Relaxed structures: Fd-3m ZnAl2S4(100) on R-3c Al2O3(01-12)

1 cell of ZnAl2S4(100) on 2 of Al2O3(01-12), with [01-1] along [20-2-1]; the film is strained by +2.5% and −4.9% in the plane and +1.6% along its normal. The learned potential PET-MAD placed the film on the substrate, for up to three pairs of terminations. DFT then relaxed up to 6 Å on each side of the interface, with the rest of the substrate held and the rest of the film rigid, and the same atoms of each slab alone.

The interface (56 Al, 60 O, 32 S and 8 Zn atoms), relaxed in r2SCAN+rVV10:
156
Lattice="4.7491 5.1145 0 -4.7491 5.1145 0 0 0 51.84" pbc="T T F"
O -0.766 3.574 6.609
O -1.608 6.132 6.607
O 3.141 6.132 6.607
O -0.766 8.689 6.609
Al -2.239 2.68 7.016
Al -0.135 5.237 7.016
Al 4.614 5.237 7.016
Al -2.239 7.795 7.016
O 0.93 1.597 7.522
O -3.304 4.154 7.522
O 1.445 4.154 7.522
O 0.93 6.712 7.522
Al 0.019 3.032 8.298
Al -2.392 5.589 8.297
Al 2.357 5.589 8.297
Al 0.019 8.146 8.298
O -1.639 2.291 8.747
O -0.735 4.849 8.747
O 4.014 4.849 8.747
O -1.639 7.406 8.747
O 0.736 3.118 10.024
O -3.111 5.676 10.023
O 1.638 5.676 10.023
O 0.736 8.232 10.024
Al -0.001 4.905 10.41
Al -2.373 7.463 10.409
Al 2.376 7.462 10.409
Al -0.001 10.02 10.41
O -0.92 1.233 11.117
O -1.454 3.791 11.117
O 3.295 3.791 11.117
O -0.92 6.348 11.117
Al 0 2.676 11.825
Al -2.375 5.233 11.825
Al 2.375 5.233 11.825
Al 0 7.79 11.825
O 1.647 1.909 12.18
O -4.022 4.466 12.18
O 0.727 4.466 12.18
O 1.647 7.023 12.18
O -0.727 2.763 13.526
O -1.647 5.32 13.526
O 3.102 5.32 13.526
O -0.727 7.878 13.526
Al 0 4.553 13.881
Al -2.374 7.11 13.881
Al 2.374 7.11 13.881
Al 0 9.668 13.881
O 1.454 3.438 14.589
O -3.829 5.995 14.589
O 0.92 5.995 14.589
O 1.454 8.553 14.589
Al 0 2.323 15.297
Al -2.374 4.881 15.297
Al 2.374 4.881 15.297
Al 0 7.438 15.297
O -0.727 4.114 15.652
O -1.647 6.671 15.652
O 3.102 6.671 15.652
O -0.727 9.228 15.652
O 0.727 2.411 16.998
O -3.102 4.968 16.998
O 1.647 4.968 16.998
O 0.727 7.525 16.998
Al 0 4.201 17.353
Al -2.374 6.758 17.353
Al 2.374 6.758 17.353
Al 0 9.315 17.353
O -1.459 3.092 18.036
O -0.919 5.648 18.062
O 3.825 5.635 18.061
O -1.45 8.193 18.07
Al -0.009 1.976 18.766
Al -2.357 4.539 18.754
Al 2.362 4.519 18.781
Al -0.003 7.074 18.785
O 0.722 3.755 19.136
O -3.111 6.321 19.144
O 0.752 8.868 19.108
O 1.644 6.316 19.159
O -0.753 2.05 20.414
O -1.667 4.622 20.439
O 3.123 4.54 20.466
O -0.739 7.213 20.526
Al 0.043 9.006 20.747
Al -0.033 3.773 20.873
Al -2.432 6.442 20.868
Al 2.412 6.404 20.873
O 0.915 5.246 21.531
O 1.395 2.727 21.622
O -3.859 5.253 21.63
O 1.354 7.884 21.638
Al -2.318 4.206 22.151
Al 2.389 4.234 22.23
Al 0.024 6.69 22.224
Al -0.122 1.658 22.47
O 3.087 5.883 22.524
O -0.847 3.347 22.558
O -1.64 5.896 22.568
O -1.206 8.31 23.112
Al -1.679 6.904 24.16
S 0.525 6.242 24.419
S 0.906 1.293 24.525
Zn 1.349 7.577 25.975
S 0.712 3.999 26.796
S -1.716 6.914 26.825
Al 0.684 1.668 26.876
S 3.067 6.529 27.082
S 0.563 9.379 27.094
Al 2.922 4.103 27.3
Zn -0.478 5.391 28.179
S 0.649 1.449 29.378
Al 3.057 6.738 29.529
Al 0.687 9.255 29.53
S -1.724 4.028 29.623
S 3.08 4.293 29.562
S 0.691 6.814 29.634
Zn 1.838 2.837 30.81
S 2.999 6.793 31.959
S 0.679 9.107 31.959
Al -1.724 4.114 32.079
Al 0.651 6.672 32.077
S 0.624 4.237 32.198
S -1.695 6.551 32.196
Zn 4.212 5.394 33.346
S -1.699 4.242 34.497
S 0.63 6.543 34.496
Al 0.654 4.113 34.614
Al -1.722 6.67 34.614
S 0.674 1.685 34.73
S 3.005 3.985 34.731
Zn 1.838 7.951 35.882
S 0.679 3.993 37.03
S -1.75 6.793 37.03
Al 0.651 1.558 37.148
Al 3.025 4.114 37.15
S 3.054 6.551 37.267
S 0.624 9.351 37.269
Zn -0.537 5.394 38.417
S 0.657 1.477 39.582
S 3.082 4.271 39.572
S 0.691 6.884 39.649
Al 3.057 6.747 39.697
Al 0.686 9.322 39.691
S -1.743 4.038 39.87
Zn 2.054 2.707 40.967
Al 0.573 6.734 41.912
S 0.705 4.302 42.116
S 2.928 6.818 42.105
S 0.669 9.143 42.191
Al -1.675 4.165 42.505
S -1.607 6.563 42.539
Zn 3.667 4.999 43.361
Al 0.759 4.118 44.373
S -1.33 3.853 44.777
S 2.67 4.489 45.265

The strained slab of Fd-3m ZnAl2S4(100) alone (16 Al, 32 S and 8 Zn atoms), relaxed in r2SCAN+rVV10:
56
Lattice="4.7491 5.1145 0 -4.7491 5.1145 0 0 0 34.56" pbc="T T F"
S 0.286 7.03 6.602
S 1.036 1.289 7.099
Al -1.627 6.68 7.49
Zn 1.282 7.54 8.506
S 0.759 4 9.347
Al 0.689 1.594 9.368
S 3.037 6.574 9.683
S -1.678 6.852 9.752
S 0.55 9.365 9.771
Al 2.941 4.172 9.965
Zn -0.324 5.257 10.927
S 0.626 1.473 12.023
S 3.06 4.313 12.227
Al 3.059 6.754 12.2
Al 0.673 9.294 12.189
S -1.728 4.026 12.3
S 0.708 6.82 12.313
Zn 1.834 2.83 13.476
S 2.996 6.787 14.624
S 0.675 9.101 14.625
Al -1.728 4.108 14.745
Al 0.648 6.666 14.742
S 0.62 4.23 14.863
S -1.698 6.544 14.862
Zn 4.209 5.387 16.012
S -1.702 4.235 17.163
S 0.626 6.536 17.162
Al 0.65 4.106 17.279
Al -1.725 6.664 17.279
S 0.671 1.679 17.396
S 3.002 3.978 17.397
Zn 1.834 7.945 18.547
S 0.675 3.986 19.696
S -1.753 6.787 19.696
Al 0.648 1.551 19.813
Al 3.022 4.108 19.816
S 3.051 6.544 19.933
S 0.621 9.345 19.934
Zn -0.541 5.387 21.083
S 0.654 1.47 22.247
S 3.079 4.265 22.237
S 0.687 6.878 22.315
Al 3.053 6.74 22.363
Al 0.682 9.315 22.356
S -1.747 4.031 22.535
Zn 2.05 2.701 23.632
Al 0.569 6.728 24.577
S 0.701 4.295 24.782
S 2.925 6.812 24.77
S 0.665 9.136 24.857
Al -1.679 4.159 25.17
S -1.61 6.556 25.204
Zn 3.663 4.993 26.027
Al 0.756 4.112 27.039
S -1.333 3.846 27.443
S 2.666 4.482 27.93
